Relaxed structures: P-4m2 InGaP2(001) [zincblende (100)] on F-43m ZnS(110)

4 cells of InGaP2(001) on 3 of ZnS(110), with [1-10] along [001]; the film is strained by +1.1% and −4.7% in the plane and +2.0% along its normal. The learned potential PET-MAD placed the film on the substrate, for up to three pairs of terminations. DFT then relaxed up to 6 Å on each side of the interface, with the rest of the substrate held and the rest of the film rigid, and the same atoms of each slab alone.

The interface (16 Ga, 16 In, 32 P, 30 S and 30 Zn atoms), relaxed in r2SCAN+rVV10:
124
Lattice="0 5.3705 0 -11.3925 0 0 0 0 53.76" pbc="T T F"
S -7.597 4.121 6.643
S -3.799 4.121 6.643
S -0.002 4.121 6.643
Zn -9.497 3.067 7.208
Zn -5.699 3.067 7.208
Zn -1.902 3.067 7.208
Zn -11.391 5.366 8.584
Zn -7.593 5.366 8.584
Zn -3.796 5.366 8.584
S -9.493 1.343 8.685
S -5.695 1.343 8.685
S -1.898 1.343 8.685
S -11.391 4.047 10.542
S -7.594 4.047 10.542
S -3.796 4.047 10.542
Zn -9.493 2.696 10.591
Zn -5.695 2.696 10.591
Zn -1.898 2.696 10.591
Zn -7.595 0 12.462
Zn -3.797 0 12.462
Zn 0 0 12.462
S -9.494 1.343 12.462
S -5.696 1.343 12.462
S -1.899 1.343 12.462
Zn -9.494 2.685 14.361
Zn -5.696 2.685 14.361
Zn -1.899 2.685 14.361
S -7.595 4.028 14.361
S -3.797 4.028 14.361
S 0 4.028 14.361
Zn -7.595 0 16.259
Zn -3.797 0 16.259
Zn 0 0 16.259
S -9.494 1.343 16.259
S -5.696 1.343 16.259
S -1.899 1.343 16.259
Zn -9.494 2.685 18.158
Zn -5.696 2.685 18.158
Zn -1.899 2.685 18.158
S -7.595 4.028 18.158
S -3.797 4.028 18.158
S 0 4.028 18.158
Zn -7.581 0.034 20.033
S -9.519 1.287 19.972
S -5.658 1.323 20.003
S -1.909 1.345 20.084
Zn -3.78 5.316 20.146
Zn -0.031 5.332 20.093
Zn -9.434 2.628 21.817
Zn -5.689 2.736 21.826
S -7.599 4.013 21.872
Zn -1.959 2.732 21.964
S -11.365 3.966 22.006
S -3.821 4.072 22.173
S -5.85 1.194 23.543
Zn -11.173 0.154 23.715
S -9.34 1.448 23.73
S -1.881 1.208 23.758
Zn -7.806 5.14 23.888
Zn -3.835 0.025 24.398
Ga -6.263 2.201 25.523
Ga -1.098 2.171 25.697
P -7.826 3.787 26
P -10.826 0.759 26.314
P -2.427 3.884 26.258
P -4.811 0.795 26.54
In -9.365 2.337 27.676
In -6.55 4.959 27.906
In -3.597 2.416 27.987
In -0.894 4.988 27.991
P -7.967 1.034 29.404
P -10.749 3.617 29.428
P -2.246 1.006 29.546
P -5.114 3.678 29.512
Ga -6.513 2.327 30.803
Ga -0.817 2.327 30.803
Ga -9.361 5.012 30.803
Ga -3.665 5.012 30.803
P -10.785 0.984 32.136
P -5.089 0.984 32.136
P -7.937 3.669 32.136
P -2.241 3.669 32.136
In -9.361 2.327 33.715
In -3.665 2.327 33.715
In -6.513 5.012 33.715
In -0.817 5.012 33.715
P -7.937 0.984 35.294
P -2.241 0.984 35.294
P -10.785 3.669 35.294
P -5.089 3.669 35.294
Ga -6.513 2.327 36.626
Ga -0.817 2.327 36.626
Ga -9.361 5.012 36.626
Ga -3.665 5.012 36.626
P -10.785 0.984 37.959
P -5.089 0.984 37.959
P -7.937 3.669 37.959
P -2.241 3.669 37.959
In -9.361 2.327 39.537
In -3.665 2.327 39.537
In -6.513 5.012 39.537
In -0.817 5.012 39.537
P -7.937 0.984 41.116
P -2.241 0.984 41.116
P -10.785 3.669 41.116
P -5.089 3.669 41.116
Ga -6.513 2.327 42.449
Ga -0.817 2.327 42.449
Ga -9.361 5.012 42.449
Ga -3.665 5.012 42.449
P -10.792 0.976 43.769
P -5.096 0.976 43.769
P -7.927 3.679 43.77
P -2.231 3.679 43.77
In -9.362 2.331 45.334
In -3.666 2.331 45.334
In -6.513 5.016 45.381
In -0.816 5.016 45.381
P -7.789 1.166 47.022
P -2.092 1.166 47.022
P -10.926 3.501 47.023
P -5.23 3.501 47.023
Ga -9.355 5.017 47.132
Ga -3.659 5.017 47.132

The strained slab of P-4m2 InGaP2(001) [zincblende (100)] alone (16 Ga, 16 In and 32 P atoms), relaxed in r2SCAN+rVV10:
64
Lattice="0 5.3705 0 -11.3925 0 0 0 0 34.56" pbc="T T F"
Ga -6.516 2.325 6.776
Ga -0.821 2.324 6.776
P -10.641 0.81 6.883
P -4.943 0.812 6.884
P -8.079 3.848 6.883
P -2.384 3.847 6.883
In -9.364 2.33 8.523
In -3.665 2.33 8.524
In -6.513 5.014 8.573
In -0.817 5.014 8.572
P -7.95 0.994 10.136
P -2.253 0.994 10.136
P -10.779 3.662 10.137
P -5.083 3.661 10.137
Ga -6.514 2.325 11.455
Ga -0.818 2.325 11.455
Ga -9.363 5.01 11.455
Ga -3.666 5.01 11.455
P -10.787 0.982 12.787
P -5.09 0.982 12.787
P -7.939 3.667 12.787
P -2.242 3.667 12.787
In -9.363 2.325 14.366
In -3.666 2.325 14.366
In -6.514 5.01 14.366
In -0.818 5.01 14.366
P -7.939 0.982 15.945
P -2.242 0.982 15.945
P -10.787 3.667 15.945
P -5.09 3.667 15.945
Ga -6.514 2.325 17.278
Ga -0.818 2.325 17.278
Ga -9.363 5.01 17.278
Ga -3.666 5.01 17.278
P -10.787 0.982 18.61
P -5.09 0.982 18.61
P -7.939 3.667 18.61
P -2.242 3.667 18.61
In -9.363 2.325 20.189
In -3.666 2.325 20.189
In -6.514 5.01 20.189
In -0.818 5.01 20.189
P -7.939 0.982 21.768
P -2.242 0.982 21.768
P -10.787 3.667 21.768
P -5.09 3.667 21.768
Ga -6.514 2.325 23.101
Ga -0.818 2.325 23.101
Ga -9.363 5.01 23.101
Ga -3.666 5.01 23.101
P -10.793 0.974 24.421
P -5.097 0.974 24.421
P -7.929 3.677 24.422
P -2.233 3.677 24.422
In -9.364 2.329 25.985
In -3.668 2.329 25.985
In -6.514 5.014 26.033
In -0.818 5.014 26.033
P -7.79 1.164 27.674
P -2.094 1.164 27.674
P -10.928 3.499 27.674
P -5.232 3.499 27.674
Ga -9.357 5.015 27.784
Ga -3.661 5.015 27.784

The interface (16 Ga, 16 In, 32 P, 30 S and 30 Zn atoms), relaxed in r2SCAN+rVV10:
124
Lattice="0 5.3705 0 -11.3925 0 0 0 0 53.76" pbc="T T F"
S -7.597 4.121 6.567
S -3.799 4.121 6.567
S -0.002 4.121 6.567
Zn -9.497 3.067 7.132
Zn -5.699 3.067 7.132
Zn -1.902 3.067 7.132
Zn -11.391 5.366 8.507
Zn -7.593 5.366 8.507
Zn -3.796 5.366 8.507
S -9.493 1.343 8.608
S -5.695 1.343 8.608
S -1.898 1.343 8.608
Zn -9.493 2.696 10.515
Zn -5.695 2.696 10.515
Zn -1.898 2.696 10.515
S -11.391 4.047 10.465
S -7.594 4.047 10.465
S -3.796 4.047 10.465
Zn -7.595 0 12.385
Zn -3.797 0 12.385
Zn 0 0 12.385
S -9.494 1.343 12.385
S -5.696 1.343 12.385
S -1.899 1.343 12.385
Zn -9.494 2.685 14.284
Zn -5.696 2.685 14.284
Zn -1.899 2.685 14.284
S -7.595 4.028 14.284
S -3.797 4.028 14.284
S 0 4.028 14.284
Zn -7.595 0 16.183
Zn -3.797 0 16.183
Zn 0 0 16.183
S -9.494 1.343 16.183
S -5.696 1.343 16.183
S -1.899 1.343 16.183
Zn -9.494 2.685 18.081
Zn -5.696 2.685 18.081
Zn -1.899 2.685 18.081
S -7.595 4.028 18.081
S -3.797 4.028 18.081
S 0 4.028 18.081
Zn -7.621 0.013 19.944
S -5.692 1.303 19.918
S -9.52 1.335 19.989
S -1.884 1.336 19.956
Zn -3.765 5.362 20.001
Zn -0.018 5.297 20.065
Zn -5.594 2.686 21.744
Zn -1.836 2.694 21.83
Zn -9.643 2.77 21.811
S -7.596 3.962 21.821
S -3.765 4.042 21.929
S -0.04 4.111 22.052
Zn -7.479 0.323 23.238
S -1.922 1.174 23.646
S -5.652 1.507 23.677
S -9.438 1.402 23.759
Zn -3.97 5.342 23.901
Zn -11.187 0.449 25.008
In -2.486 2.711 25.509
In -8.325 2.658 25.663
P -4.065 4.428 26.277
P -9.822 4.404 26.528
P -6.624 1.224 26.635
P -0.874 1.445 26.832
Ga -5.437 2.863 27.834
Ga -2.576 0.163 27.888
Ga -8.248 0.235 27.987
Ga -11.023 2.981 28.044
P -3.956 1.579 29.216
P -6.8 4.215 29.25
P -9.646 1.573 29.322
P -1.149 4.258 29.289
In -11.074 0.21 30.849
In -5.378 0.21 30.849
In -8.226 2.895 30.849
In -2.53 2.895 30.849
P -6.802 1.552 32.428
P -1.106 1.552 32.428
P -9.65 4.238 32.428
P -3.954 4.238 32.428
Ga -8.226 0.21 33.76
Ga -2.53 0.21 33.76
Ga -11.074 2.895 33.76
Ga -5.378 2.895 33.76
P -9.65 1.552 35.093
P -3.954 1.552 35.093
P -6.802 4.238 35.093
P -1.106 4.238 35.093
In -11.074 0.21 36.671
In -5.378 0.21 36.671
In -8.226 2.895 36.671
In -2.53 2.895 36.671
P -6.802 1.552 38.25
P -1.106 1.552 38.25
P -9.65 4.238 38.25
P -3.954 4.238 38.25
Ga -8.226 0.21 39.583
Ga -2.53 0.21 39.583
Ga -11.074 2.895 39.583
Ga -5.378 2.895 39.583
P -9.65 1.552 40.915
P -3.954 1.552 40.915
P -6.802 4.238 40.915
P -1.106 4.238 40.915
In -11.074 0.21 42.494
In -5.378 0.21 42.494
In -8.226 2.895 42.494
In -2.53 2.895 42.494
P -6.795 1.535 44.068
P -1.099 1.535 44.068
P -9.649 4.26 44.07
P -3.953 4.26 44.07
Ga -8.223 0.214 45.446
Ga -2.527 0.214 45.446
Ga -11.072 2.9 45.402
Ga -5.376 2.9 45.402
P -9.383 1.852 46.834
P -3.687 1.852 46.834
P -7.057 3.954 46.832
P -1.361 3.954 46.832
In -11.063 0.213 47.221
In -5.366 0.213 47.221

The strained slab of P-4m2 InGaP2(001) [zincblende (100)] alone (16 Ga, 16 In and 32 P atoms), relaxed in r2SCAN+rVV10:
64
Lattice="0 5.3705 0 -11.3925 0 0 0 0 34.56" pbc="T T F"
In -8.23 2.883 6.71
In -2.535 2.884 6.71
P -6.554 1.25 7.118
P -0.858 1.251 7.118
P -9.906 4.516 7.118
P -4.211 4.517 7.118
Ga -8.23 0.198 8.549
Ga -2.534 0.198 8.549
Ga -11.078 2.884 8.506
Ga -5.382 2.883 8.506
P -9.654 1.556 9.877
P -3.958 1.556 9.877
P -6.807 4.21 9.878
P -1.111 4.21 9.878
In -11.079 0.199 11.456
In -5.383 0.199 11.456
In -8.231 2.884 11.456
In -2.535 2.884 11.456
P -6.807 1.541 13.034
P -1.111 1.541 13.034
P -9.655 4.226 13.034
P -3.959 4.226 13.034
Ga -8.231 0.199 14.367
Ga -2.535 0.199 14.367
Ga -11.079 2.884 14.367
Ga -5.383 2.884 14.367
P -9.655 1.541 15.699
P -3.959 1.541 15.699
P -6.807 4.226 15.699
P -1.111 4.226 15.699
In -11.079 0.199 17.278
In -5.383 0.199 17.278
In -8.231 2.884 17.278
In -2.535 2.884 17.278
P -6.807 1.541 18.857
P -1.111 1.541 18.857
P -9.655 4.226 18.857
P -3.959 4.226 18.857
Ga -8.231 0.199 20.19
Ga -2.535 0.199 20.19
Ga -11.079 2.884 20.19
Ga -5.383 2.884 20.19
P -9.655 1.541 21.522
P -3.959 1.541 21.522
P -6.807 4.226 21.522
P -1.111 4.226 21.522
In -11.079 0.199 23.101
In -5.383 0.199 23.101
In -8.231 2.884 23.101
In -2.535 2.884 23.101
P -6.8 1.523 24.675
P -1.104 1.523 24.675
P -9.654 4.249 24.677
P -3.958 4.249 24.677
Ga -11.077 2.889 26.008
Ga -5.381 2.889 26.008
Ga -8.228 0.203 26.053
Ga -2.532 0.203 26.053
P -9.388 1.841 27.44
P -3.692 1.841 27.44
P -7.062 3.943 27.439
P -1.366 3.943 27.439
In -11.068 0.201 27.828
In -5.371 0.201 27.828
